Relaxed surfaces of Ta2Mn2SiP (Pmc21)

Miller indices refer to the conventional cell with roughly a = 3.5 Å, b = 7.4 Å, c = 6.2 Å. A slab's termination, or an adsorbate's site, needn't be the most stable one. Unless it was free, the lattice is the bulk crystal's, which may come from another functional.

A (102) slab (20 Mn, 10 P, 10 Si and 20 Ta atoms), relaxed in r2SCAN+rVV10 with the first 20 atoms held:
60
Lattice="7.3989 0 0 0 9.3813 0 0 0 25.5375" pbc="T T F"
Ta 4.288 2.759 10.871
Ta 3.111 7.449 10.871
P 4.573 0.209 11.102
P 2.826 4.9 11.102
Si 0.875 1.662 12.107
Si 6.524 6.353 12.107
Ta 6.78 3.787 12.355
Ta 0.619 8.478 12.355
Mn 5.978 1.144 12.691
Mn 1.421 5.834 12.691
Mn 2.33 3.367 12.829
Mn 5.069 8.058 12.829
Ta 3.111 0.693 13.2
Ta 4.288 5.383 13.2
P 4.573 2.834 13.43
P 2.826 7.524 13.43
Si 0.875 4.287 14.436
Si 6.524 8.977 14.436
Ta 0.619 1.721 14.684
Ta 6.78 6.412 14.684
Si 6.476 1.024 7.305
Si 0.923 5.715 7.305
Mn 1.413 0.591 7.949
Ta 0.534 3.21 7.85
Mn 5.986 5.282 7.95
Ta 6.865 7.901 7.85
Mn 5.104 2.829 8.087
Mn 2.295 7.519 8.087
P 2.843 2.348 8.549
P 4.556 7.039 8.549
Ta 4.265 0.185 8.625
Ta 3.134 4.876 8.625
Si 6.49 3.756 9.815
Si 0.909 8.447 9.815
Ta 6.774 1.173 10.012
Ta 0.625 5.864 10.012
Mn 1.42 3.195 10.329
Mn 5.979 7.885 10.329
Mn 2.352 0.779 10.497
Mn 5.047 5.47 10.497
Mn 6.01 3.729 15.042
Mn 1.389 8.42 15.042
Mn 5.091 1.324 15.188
Mn 2.308 6.015 15.188
Ta 3.1 3.32 15.517
Ta 4.299 8.01 15.517
P 2.797 0.75 15.71
P 4.602 5.441 15.71
Si 6.551 2.155 16.997
Ta 0.611 4.298 16.952
Si 0.847 6.846 16.997
Ta 6.787 8.989 16.952
Mn 1.432 1.644 17.444
Mn 5.966 6.335 17.444
Ta 4.213 1.268 17.642
Mn 5.086 3.916 17.563
Ta 3.186 5.958 17.642
Mn 2.313 8.606 17.563
P 2.796 3.467 18.129
P 4.603 8.157 18.129

A (121) slab (20 Mn, 10 P, 10 Si and 20 Ta atoms, net moment 1.5 μB), relaxed in r2SCAN+rVV10 with the first 18 atoms held:
60
Lattice="7.1467 0 0 3.4453 9.5978 0 0 0 25.5835" pbc="T T F"
Si 1.264 0.221 10.973
Si 7.421 7.496 11.037
Mn 6.044 5.586 11.064
P 2.31 3.979 12.23
Mn 3.666 5.858 12.163
P 5.022 1.659 12.296
Ta 6.971 3.369 12.522
Ta 5.492 8.058 12.703
Mn 8.101 9.022 12.794
Mn 7.034 0.554 12.854
Ta 2.536 1.488 12.95
Ta 8.204 6.129 13.092
Si 2.986 7.872 13.329
Mn 4.322 3.639 13.421
Si 5.698 5.549 13.393
Mn 1.944 3.911 14.519
P 7.734 2.032 14.587
P 6.744 9.31 14.653
Mn 3.6 0.098 7.35
P 5.577 7.871 7.435
P 8.462 5.575 7.552
Mn 7.964 3.288 7.944
Mn 3.397 4.454 8.045
Ta 3.248 7.18 8.003
Ta 5.441 2.395 8.191
Si 2.913 2.145 8.367
Ta 5.994 5.415 8.359
Ta 1.024 0.388 8.472
Si 9.141 9.414 8.465
Mn 7.72 7.51 8.678
Mn 5.405 7.832 9.816
P 4.035 5.915 9.942
P 6.758 3.616 9.983
Ta 8.701 5.313 10.16
Ta 3.774 0.398 10.291
Mn 6.371 1.357 10.39
Mn 1.643 2.507 10.453
Ta 4.243 3.409 10.575
Ta 9.907 8.106 10.703
Ta 5.27 1.404 14.916
Ta 3.784 6.132 15.066
Mn 6.35 7.07 15.181
Mn 8.762 8.215 15.234
Ta 4.252 9.149 15.345
Ta 6.489 4.183 15.465
Si 8.404 5.918 15.646
Si 3.978 3.616 15.697
Mn 2.588 1.675 15.789
Mn 7.427 1.99 16.935
P 5.999 0.104 17.135
Ta 6.984 9.133 17.132
P 5.101 7.386 17.236
Ta 2.038 4.133 17.309
Ta 2.585 7.188 17.431
Ta 4.784 2.289 17.646
Mn 4.632 5.109 17.578
Mn 7.167 6.26 17.678
Si 6.71 3.933 18.169
Mn 4.369 9.382 18.195
Si 2.39 1.669 18.26

A (010) slab (8 Mn, 4 P, 4 Si and 8 Ta atoms), relaxed in r2SCAN+rVV10:
24
Lattice="3.5087 0 0 0 6.2261 0 0 0 28.5201" pbc="T T F"
Ta 0 6.062 7.59
P 1.754 1.644 7.668
Mn 1.754 4.009 8.132
Mn 0 2.222 9.127
Si 0 4.549 9.689
Ta 1.754 0.222 9.938
Ta 1.754 3.335 11.168
Si 0 1.448 11.445
Mn 0 5.346 11.987
Mn 1.754 0.851 12.899
P 1.754 4.768 13.38
Ta 0 2.908 13.684
Ta 0 6.02 14.836
P 1.754 1.654 15.14
Mn 1.754 3.964 15.621
Mn 0 2.232 16.533
Si 0 4.561 17.075
Ta 1.754 0.221 17.352
Ta 1.754 3.333 18.582
Si 0 1.434 18.831
Mn 0 5.334 19.393
Mn 1.754 0.894 20.388
Ta 0 2.947 20.931
P 1.754 4.756 20.852

A (011) slab (12 Mn, 6 P, 6 Si and 12 Ta atoms, net moment 4.1 μB), relaxed in r2SCAN+rVV10 with the first 12 atoms held:
36
Lattice="3.5087 0 0 0 9.6699 0 0 0 27.9285" pbc="T T F"
P 1.754 3.233 12.214
Ta 0 5.155 12.228
Ta 1.754 0.619 12.535
Mn 0 8.015 13.002
P 1.754 6.573 13.471
Mn 0 2.524 13.554
Mn 1.754 4.34 14.301
Si 0 0.264 14.435
Mn 1.754 8.44 14.919
Ta 0 6.259 15.368
Ta 1.754 1.676 15.715
Si 0 3.608 15.69
P 1.754 8.812 7.263
Ta 0 0.959 7.783
Ta 1.754 6.385 7.924
Mn 0 4.097 7.998
P 1.754 2.569 8.655
Mn 0 8.162 8.786
Mn 1.754 0.287 9.519
Si 0 5.901 9.685
Mn 1.754 4.401 10.137
Ta 0 2.26 10.6
Si 0 9.264 10.931
Ta 1.754 7.335 10.951
P 1.754 7.242 16.977
Ta 0 9.149 16.971
Ta 1.754 4.626 17.313
Mn 0 2.378 17.765
P 1.754 0.912 18.202
Mn 0 6.564 18.371
Mn 1.754 8.329 19.087
Si 0 4.262 19.293
Ta 0 0.535 19.915
Mn 1.754 2.706 19.868
Ta 1.754 5.887 20.228
Si 0 7.77 20.714
